Relaxed structures: R-3c GaF3(01-12) on 4H SiC(11-20)

2 cells of GaF3(01-12) on 1 of SiC(11-20), with [01-1-1] along [1-100]; the film is strained by +4.2% and +2.3% in the plane and +0.3% along its normal. The learned potential PET-MAD placed the film on the substrate, for up to three pairs of terminations. DFT then relaxed up to 6 Å on each side of the interface, with the rest of the substrate held and the rest of the film rigid, and the same atoms of each slab alone.

The interface (48 C, 72 F, 24 Ga and 48 Si atoms), relaxed in r2SCAN+rVV10:
192
Lattice="5.3243 0 0 0 10.0628 0 0 0 51.84" pbc="T T F"
C 2.645 1.851 6.661
C 0.902 4.351 6.742
C 2.679 6.88 6.665
C 4.418 9.383 6.744
Si 2.85 0.123 6.903
Si 1.081 2.62 6.93
Si 2.468 5.153 6.906
Si 4.242 7.652 6.932
C 5.302 1.866 8.199
Si 3.545 2.509 8.152
C 3.55 4.388 8.197
Si 5.302 5.022 8.178
C 0.02 6.898 8.199
Si 1.777 7.544 8.153
C 1.769 9.423 8.196
Si 0.018 10.053 8.18
C 2.665 1.886 9.737
C 0.871 4.41 9.749
C 2.658 6.919 9.736
Si 0.885 2.518 9.767
Si 2.649 5.029 9.763
Si 4.438 7.549 9.768
C 4.45 9.441 9.752
Si 2.672 10.06 9.764
C 5.322 1.882 11.288
Si 3.547 2.513 11.281
C 3.547 4.406 11.285
Si 5.322 5.027 11.287
C 0.002 6.913 11.288
Si 1.776 7.545 11.281
C 1.777 9.437 11.285
Si 0.002 10.059 11.288
C 2.662 1.884 12.822
Si 0.887 2.515 12.822
C 0.887 4.407 12.822
Si 2.662 5.03 12.822
C 2.662 6.916 12.822
Si 4.437 7.546 12.822
C 4.437 9.438 12.822
Si 2.662 10.062 12.822
C 0 1.884 14.359
Si 3.549 2.515 14.359
C 3.549 4.407 14.359
Si 0 5.03 14.359
C 0 6.916 14.359
Si 1.775 7.546 14.359
C 1.775 9.438 14.359
Si 0 10.062 14.359
C 2.662 1.884 15.896
Si 0.887 2.515 15.896
C 0.887 4.407 15.896
Si 2.662 5.03 15.896
C 2.662 6.916 15.896
Si 4.437 7.546 15.896
C 4.437 9.438 15.896
Si 2.662 10.062 15.896
C 0 1.884 17.433
Si 3.549 2.515 17.433
C 3.549 4.407 17.433
Si 0 5.03 17.433
C 0 6.916 17.433
Si 1.775 7.546 17.433
C 1.775 9.438 17.433
Si 0 10.062 17.433
C 2.663 1.881 18.963
Si 0.888 2.514 18.977
C 0.881 4.407 18.968
Si 2.657 5.026 18.975
C 2.662 6.913 18.963
Si 4.437 7.545 18.977
C 4.442 9.437 18.969
Si 2.666 10.057 18.975
Si 0.017 0.002 20.498
C 0.013 1.889 20.526
Si 3.554 2.506 20.493
C 3.534 4.401 20.52
Si 5.31 5.032 20.497
C 5.313 6.919 20.526
Si 1.772 7.537 20.494
C 1.792 9.431 20.522
C 2.666 1.865 22.017
C 0.858 4.422 22.035
C 2.662 6.898 22.017
C 4.471 9.453 22.038
Si 0.906 2.534 22.086
Si 2.638 5.012 22.083
Si 4.422 7.565 22.088
Si 2.691 10.041 22.083
Si 0.111 0.053 23.498
Si 3.629 2.492 23.459
Si 5.219 5.087 23.493
Si 1.702 7.524 23.46
C 0.034 1.894 23.625
C 3.522 4.332 23.616
C 5.296 6.928 23.628
C 1.81 9.362 23.619
F 2.887 1.722 24.699
F 0.863 4.572 24.714
F 2.446 6.757 24.704
F 4.471 9.603 24.725
Ga 0.376 2.306 25.644
Ga 2.929 4.576 25.598
Ga 2.413 9.604 25.603
Ga 4.954 7.345 25.655
F 0.885 0.575 25.919
F 4.455 5.61 25.908
F 4.216 3.276 26.111
F 1.103 8.333 26.118
F 1.807 3.211 26.306
F 3.521 8.233 26.351
F 2.903 0.394 27.245
F 2.456 5.396 27.264
F 0.042 1.868 27.548
F 5.321 6.88 27.549
F 4.329 4.029 28.772
F 1.705 8.578 28.791
F 4.381 9.055 28.815
F 1.69 3.515 28.885
Ga 0.116 2.513 29.238
Ga 2.775 5.033 29.188
Ga 0.132 7.545 29.231
Ga 2.804 10.062 29.183
F 1.222 0.986 29.641
F 3.87 1.494 29.631
F 1.222 6.018 29.641
F 3.87 6.526 29.631
F 0.266 3.11 30.976
F 2.978 4.394 30.976
F 0.266 8.141 30.976
F 2.978 9.425 30.976
F 4.729 0.967 32.332
F 2.065 1.489 32.296
F 4.729 5.998 32.332
F 2.065 6.52 32.296
Ga 3.16 4.997 32.739
Ga 3.16 10.029 32.739
Ga 0.483 2.489 32.751
Ga 0.483 7.521 32.751
F 4.255 3.502 33.182
F 1.578 4.01 33.172
F 4.255 8.534 33.182
F 1.578 9.041 33.172
F 3.299 0.594 34.517
F 0.687 1.878 34.517
F 3.299 5.625 34.517
F 0.687 6.909 34.517
F 5.098 4.004 35.837
F 5.098 9.036 35.837
F 2.437 3.483 35.872
F 2.437 8.514 35.872
Ga 0.869 2.482 36.28
Ga 3.516 5.005 36.292
Ga 0.869 7.513 36.28
Ga 3.516 10.036 36.292
F 1.963 0.986 36.723
F 4.611 1.494 36.712
F 1.963 6.018 36.723
F 4.611 6.526 36.712
F 1.008 3.11 38.057
F 3.72 4.394 38.057
F 1.008 8.141 38.057
F 3.72 9.425 38.057
F 0.146 0.967 39.413
F 2.806 1.489 39.378
F 0.146 5.998 39.413
F 2.806 6.52 39.378
Ga 3.889 4.998 39.793
Ga 3.889 10.03 39.793
Ga 1.229 2.478 39.855
Ga 1.229 7.51 39.855
F 2.327 3.985 40.239
F 2.327 9.017 40.239
F 4.982 3.503 40.258
F 4.982 8.534 40.258
F 3.99 0.639 41.528
F 3.99 5.671 41.528
F 1.343 1.939 41.68
F 1.343 6.97 41.68
F 3.047 3.463 43.006
F 0.245 3.895 43.04
F 3.047 8.494 43.006
F 0.245 8.926 43.04
Ga 4.086 4.978 43.232
Ga 4.086 10.009 43.232
Ga 1.446 2.422 43.55
Ga 1.446 7.454 43.55
F 2.596 0.865 43.818
F 2.596 5.896 43.818
F 5.202 1.281 43.866
F 5.202 6.313 43.866
F 1.562 2.995 45.19
F 1.562 8.026 45.19

The strained slab of R-3c GaF3(01-12) alone (72 F and 24 Ga atoms), relaxed in r2SCAN+rVV10:
96
Lattice="5.3243 0 0 0 10.0628 0 0 0 34.56" pbc="T T F"
F 2.477 4.503 6.627
F 2.477 9.528 6.617
F 4.134 1.194 7.948
F 4.136 6.218 7.942
F 1.424 1.598 7.996
F 1.419 6.618 7.986
Ga 2.577 0.041 8.259
Ga 2.578 5.073 8.269
Ga 5.258 2.515 8.582
Ga 5.258 7.545 8.576
F 3.777 3.602 8.781
F 0.982 4.026 8.786
F 3.78 8.638 8.77
F 0.982 9.054 8.781
F 2.671 0.525 10.128
F 2.674 5.576 10.134
F 0.024 1.828 10.289
F 0.024 6.858 10.283
F 1.686 3.511 11.577
F 4.355 3.987 11.564
F 1.685 8.543 11.573
F 4.355 9.018 11.559
Ga 0.129 2.492 12.024
Ga 2.792 5.016 11.951
Ga 0.129 7.524 12.021
Ga 2.791 10.046 11.95
F 1.227 0.983 12.421
F 3.874 1.49 12.411
F 1.227 6.014 12.421
F 3.874 6.522 12.411
F 0.271 3.106 13.756
F 2.983 4.39 13.756
F 0.271 8.137 13.756
F 2.983 9.421 13.756
F 4.734 0.963 15.111
F 2.07 1.485 15.076
F 4.734 5.994 15.111
F 2.07 6.516 15.076
Ga 0.488 2.485 15.531
Ga 3.165 4.994 15.519
Ga 0.488 7.517 15.531
Ga 3.165 10.025 15.519
F 4.259 3.498 15.962
F 1.583 4.006 15.952
F 4.259 8.53 15.962
F 1.583 9.037 15.952
F 3.304 0.59 17.297
F 0.692 1.874 17.296
F 3.304 5.621 17.297
F 0.692 6.905 17.296
F 5.103 4 18.617
F 5.103 9.032 18.617
F 2.442 3.479 18.652
F 2.442 8.51 18.652
Ga 0.873 2.478 19.059
Ga 3.521 5.001 19.072
Ga 0.873 7.509 19.059
Ga 3.521 10.032 19.072
F 1.968 0.983 19.502
F 4.616 1.49 19.492
F 1.968 6.014 19.502
F 4.616 6.522 19.492
F 1.012 3.106 20.837
F 3.724 4.39 20.837
F 1.012 8.137 20.837
F 3.724 9.421 20.837
F 0.151 0.963 22.193
F 2.811 1.485 22.157
F 0.151 5.994 22.193
F 2.811 6.516 22.157
Ga 1.233 2.475 22.635
Ga 3.894 4.994 22.573
Ga 1.233 7.506 22.635
Ga 3.894 10.026 22.573
F 4.987 3.499 23.038
F 2.332 3.981 23.018
F 4.987 8.53 23.038
F 2.332 9.013 23.018
F 3.995 0.635 24.308
F 3.995 5.667 24.308
F 1.348 1.935 24.46
F 1.348 6.966 24.46
F 3.052 3.459 25.786
F 0.249 3.891 25.819
F 3.052 8.49 25.786
F 0.249 8.922 25.819
Ga 4.091 4.974 26.012
Ga 4.091 10.005 26.012
Ga 1.451 2.418 26.33
Ga 1.451 7.45 26.33
F 2.6 0.861 26.598
F 5.207 1.278 26.646
F 2.6 5.892 26.598
F 5.207 6.309 26.646
F 1.567 2.991 27.97
F 1.567 8.022 27.97
